Computed properties of K2SbO3F (I4mm)

K2SbO3F was built from Rb2NbO3F (I4mm; itself a constructed crystal) by replacing Rb by K, then replacing Nb by Sb.

Method
Our DFT code relaxed the cell in HSE06, with our DFT code's soft PAW datasets, plane waves to 420 eV, Gaussian smearing of 0.1 eV. That geometry also served for RPA@r2SCAN (VASP). A copy was also relaxed with r2SCAN (our DFT code).

Computing times, on virtual CPUs of a shared Intel Xeon server
Method | k-points | One run
HSE06 (our DFT code) | 10×10×10 | 58 s on 12 CPUs
HSE06 (VASP) | 4×4×4 | not given
r2SCAN (our DFT code) | 10×10×10 | 89 s on 1 CPU
TPSS (VASP) | 10×10×10 | not given
DSH (our DFT code) | 5×5×5 | 47 s on 2 CPUs
RPA@r2SCAN (VASP) | n/a | not given
HSE06+BSE (VASP) | 7×7×7 | not given
One run is the wall time to compute the 7-atom cell from scratch, at fixed geometry with those k-points, plus any analysis of its bands, orbitals and charges, which differs between methods. One run of DSH (our DFT code) leaves out the run for its permittivity. Semilocal runs correct the energies, forces and stresses of HSE06 (VASP) for a coarse k-mesh, and a single run's time leaves them out. The time of a method with +BSE in its name includes its semilocal bands and screening, but not the run whose gap it borrows. The RPA's time for a cell covers about twenty starts of its program, on the primitive cell and several k-meshes, which count as one run.

Spin-orbit coupling is left out of the properties listed below, though the crystal holds Sb. The RPA's numerical error is about 5 meV per atom in a crystal with a clear gap and 15 in one without, or at times three times that, so it doesn't resolve smaller differences.

Structure
The crystal is tetragonal (I4mm). Its primitive cell in fractional coordinates:
a, b, c = 3.928, 3.928, 7.387 Å; α, β, γ = 105.42°, 74.58°, 90°
O 0.5107 0.4893 0.9785
O 0.6675 0.8325 0.6649
O 0.1675 0.3325 0.6649
F 0.8006 0.1994 0.3987
K 0.0017 0.9983 0.9965
K 0.3119 0.6881 0.3762
Sb 0.6485 0.3515 0.703

Stability
At 0 K, PBEsol in our DFT code finds no imaginary vibration at the zone centre.

Properties
Method | Band gap (eV) | Formation energy (eV/atom) | Volume per atom (Å³) | Harmonic-mean electron mass (m_e)
HSE06 | 2.85 | −1.856 | 15.08 | n/a
r2SCAN | 1.81 | −2.028 | 15.00 | 0.460
RPA@r2SCAN | n/a | −2.024 | n/a | n/a

In HSE06 the gap is indirect; the valence edge is mainly O p. The hybrid DSH in our DFT code disagrees on the band gap, giving 5.08 eV. Local-orbital PBEsol in the program SIESTA disagrees on the band gap, giving 0.56 eV. Excitons were added by the Bethe-Salpeter equation (HSE06+BSE, in VASP), on r2SCAN bands moved rigidly to the gap of HSE06. In tests, such excitons' binding energies lay 10 to 90% above those of published calculations. The ions are held still. In a polar crystal their screening weakens the real binding, at times severalfold if it is well under 1 eV. HSE06's gap is often 1 to 3 eV too narrow in a wide-gap crystal, and about 1 eV in a thin film, which puts the excitons too low by as much, and an index up to 15% too high. In HSE06+BSE, the lowest direct exciton's binding energy is 0.91 eV and the lowest bright exciton's energy is 2.50 eV. The binding energy counts from the smallest direct gap, and that exciton is bright.